Relaxed structures from a DFT study of a free-standing (112) film of 8 cation layers cut from tetragonal (P42/nmc) ZrO2; indexed on a 3.6 × 3.6 × 5.2 Å cell, with 2 H2O taken up on each face per 37 Å² cell

They can include metastable forms, forms that only their symmetry keeps from distorting, and reference structures, such as a clean host or a free molecule. Many lattices were held, and may come from another functional. Learned potentials proposed many of the starting structures, and made any amorphous part.

A film (8 H, 36 O and 16 Zr atoms), relaxed in r2SCAN+rVV10:
60
Lattice="5.0837 0 0 0 7.2749 0 0 0 31.7" pbc="T T F"
H 2.942 1.089 6.997
H 2.146 4.719 6.993
O 3.05 0.336 7.585
O 2.036 3.97 7.584
H 0.615 2.015 8.395
H 4.467 5.654 8.393
O 1.12 1.921 9.21
O 3.961 5.559 9.208
Zr 2.59 0.334 9.524
Zr 2.493 3.972 9.523
O 3.624 2.282 9.738
O 1.458 5.919 9.736
O 3.893 0.138 11.108
O 1.189 3.775 11.108
Zr 5.003 2.156 11.245
Zr 0.08 5.794 11.243
O 1.337 0.628 11.429
O 3.745 4.268 11.428
O 3.792 2.063 12.904
O 1.286 5.7 12.906
Zr 2.531 0.414 13.124
Zr 2.549 4.051 13.123
O 1.276 2.422 13.327
O 3.802 6.059 13.329
O 1.263 0.267 14.748
O 3.817 3.904 14.747
Zr 0.013 2.284 14.937
Zr 5.067 5.922 14.937
O 3.805 0.668 15.118
O 1.275 4.306 15.118
O 1.265 2.135 16.582
O 3.815 5.772 16.582
Zr 2.555 0.517 16.764
Zr 2.525 4.154 16.763
O 3.807 2.536 16.953
O 1.274 6.173 16.953
O 3.819 0.381 18.371
O 1.264 4.017 18.374
Zr 5.073 2.389 18.577
Zr 0.006 6.027 18.577
O 1.252 0.741 18.794
O 3.831 4.377 18.796
O 3.878 2.172 20.272
O 1.202 5.812 20.271
Zr 2.458 0.647 20.456
Zr 2.62 4.285 20.455
O 1.351 2.665 20.594
O 3.729 6.303 20.593
O 1.081 0.52 21.964
O 4 4.157 21.962
Zr 0.046 2.466 22.177
Zr 5.032 6.105 22.177
O 3.661 0.881 22.492
O 1.42 4.521 22.491
H 3.155 0.787 23.307
H 1.927 4.428 23.305
O 0.503 2.47 24.116
O 4.572 6.105 24.115
H 0.394 1.72 24.707
H 4.682 5.353 24.704

A film (8 H, 36 O and 16 Zr atoms), relaxed in r2SCAN+rVV10:
60
Lattice="5.0837 0 0 0 7.2749 0 0 0 32.1" pbc="T T F"
H 2.88 0.106 6.984
H 2.355 2.725 7.479
O 2.876 0.703 7.733
O 2.087 3.57 7.871
H 0.349 1.782 8.611
H 4.511 5.772 8.613
O 3.872 5.738 9.332
O 0.62 1.379 9.443
Zr 2.491 0.385 9.678
Zr 2.457 4.13 9.721
O 1.367 5.942 9.855
O 3.293 2.285 10.098
O 0.902 3.761 10.999
O 3.722 0.098 11.372
Zr 4.906 2.092 11.418
Zr 0.009 5.81 11.404
O 3.552 4.381 11.616
O 1.176 0.525 11.684
O 3.692 2.09 13.106
O 1.136 5.579 13.09
Zr 2.49 0.415 13.284
O 1.165 2.476 13.422
Zr 2.539 4.056 13.389
O 3.665 6.035 13.612
O 1.228 0.266 14.914
O 3.831 3.899 14.965
Zr 0.007 2.263 15.113
Zr 5.042 5.912 15.122
O 3.793 0.67 15.31
O 1.289 4.302 15.337
O 1.248 2.127 16.761
O 3.829 5.756 16.789
Zr 2.579 0.516 16.978
Zr 2.529 4.164 16.985
O 3.789 2.53 17.133
O 1.311 6.162 17.187
O 3.964 0.394 18.482
Zr 5.083 2.37 18.707
O 1.371 3.954 18.678
Zr 0.048 6.01 18.815
O 1.41 0.856 19.007
O 3.928 4.337 18.994
O 1.361 5.908 20.415
O 4.077 2.045 20.484
Zr 2.53 0.625 20.696
Zr 2.715 4.344 20.682
O 3.899 6.333 20.727
O 1.643 2.672 21.107
O 4.33 4.146 22.001
O 1.171 0.489 22.244
Zr 0.083 2.303 22.379
Zr 0.046 6.049 22.422
O 1.919 5.057 22.658
O 3.751 0.694 22.769
H 3.112 0.658 23.488
H 2.188 4.65 23.489
O 0.454 2.863 24.23
O 4.743 5.73 24.366
H 0.184 3.707 24.622
H 4.744 6.327 25.116

A film (8 H, 36 O and 16 Zr atoms), relaxed in r2SCAN+rVV10:
60
Lattice="5.0837 0 0 0 7.2749 0 0 0 31.8" pbc="T T F"
H 2.944 1.087 7.024
H 2.148 4.718 7.021
O 3.053 0.335 7.613
O 2.037 3.969 7.612
H 0.617 2.013 8.422
H 4.47 5.652 8.42
O 1.123 1.919 9.237
O 3.964 5.557 9.235
Zr 2.593 0.333 9.551
Zr 2.496 3.971 9.551
O 3.627 2.281 9.766
O 1.461 5.918 9.764
O 3.896 0.136 11.135
O 1.192 3.773 11.136
Zr 5.005 2.154 11.273
Zr 0.083 5.792 11.272
O 1.339 0.627 11.457
O 3.748 4.266 11.456
O 3.795 2.061 12.932
O 1.29 5.698 12.933
Zr 2.535 0.412 13.152
Zr 2.552 4.049 13.152
O 1.279 2.42 13.356
O 3.806 6.057 13.357
O 1.265 0.265 14.777
O 3.822 3.902 14.776
Zr 0.016 2.281 14.965
Zr 5.071 5.918 14.964
O 3.806 0.668 15.145
O 1.282 4.305 15.145
O 1.269 2.137 16.607
O 3.817 5.775 16.607
Zr 2.554 0.515 16.791
Zr 2.533 4.152 16.791
O 3.811 2.53 16.983
O 1.276 6.168 16.981
O 3.8 0.371 18.414
O 1.284 4.01 18.411
Zr 5.078 2.397 18.607
Zr 0.009 6.035 18.604
O 1.239 0.742 18.817
O 3.845 4.383 18.817
O 3.857 2.187 20.279
O 1.22 5.819 20.282
Zr 2.456 0.637 20.475
Zr 2.626 4.271 20.473
O 1.339 2.659 20.625
O 3.735 6.295 20.633
O 1.049 0.509 21.989
O 4.022 4.146 21.996
Zr 0.033 2.429 22.21
Zr 5.049 6.062 22.207
O 3.596 0.917 22.49
O 1.471 4.532 22.492
H 3.063 0.867 23.29
H 2.011 4.489 23.288
O 0.416 2.428 24.16
O 4.673 6.092 24.157
H 0.327 3.156 24.779
H 4.779 6.832 24.759

A film (8 H, 36 O and 16 Zr atoms), relaxed in r2SCAN+rVV10:
60
Lattice="5.0837 0 0 0 7.2749 0 0 0 32" pbc="T T F"
H 2.935 0.146 6.997
H 2.677 2.589 7.491
O 3.055 0.711 7.763
O 2.411 3.466 7.818
H 0.472 1.67 8.578
H 4.606 5.791 8.572
O 3.984 5.731 9.305
O 0.697 1.214 9.396
Zr 2.64 0.305 9.697
Zr 2.561 4.063 9.679
O 1.489 5.876 9.714
O 3.33 2.222 10.222
O 0.79 3.693 10.68
Zr 0.134 5.721 11.266
Zr 0.031 1.95 11.372
O 3.883 0.059 11.469
O 1.342 0.33 11.615
O 3.448 4.565 11.603
O 3.892 2.218 13.047
O 0.888 5.182 13.062
O 1.35 2.422 13.198
Zr 2.623 0.535 13.281
Zr 2.669 4.065 13.421
O 3.398 6.032 13.92
O 0.831 0.244 14.412
Zr 0.114 2.2 14.921
Zr 0.113 5.729 15.04
O 3.927 3.879 15.14
O 3.36 1.125 15.254
O 1.385 4.04 15.293
O 0.817 1.667 16.745
O 3.927 6.027 16.707
O 1.385 6.188 16.861
Zr 2.655 4.34 16.96
Zr 2.657 0.592 17.079
O 3.372 2.548 17.589
O 0.858 4.034 18.082
Zr 0.128 6.002 18.58
Zr 0.081 2.257 18.719
O 3.892 0.368 18.803
O 3.432 4.883 18.938
O 1.351 0.574 18.952
O 3.883 2.459 20.385
O 0.909 5.503 20.397
O 1.341 2.733 20.533
Zr 2.573 0.839 20.63
Zr 2.677 4.344 20.734
O 3.333 6.372 21.322
O 0.789 0.569 21.779
Zr 0.1 2.486 22.304
O 4.033 4.189 22.285
Zr 0.022 6.002 22.321
O 3.243 1.574 22.606
O 1.444 4.335 22.693
H 3.01 1.125 23.426
H 2.064 4.275 23.429
O 0.53 2.08 24.235
O 4.968 6.594 24.186
H 0.151 0.196 24.511
H 0.412 2.643 25.003
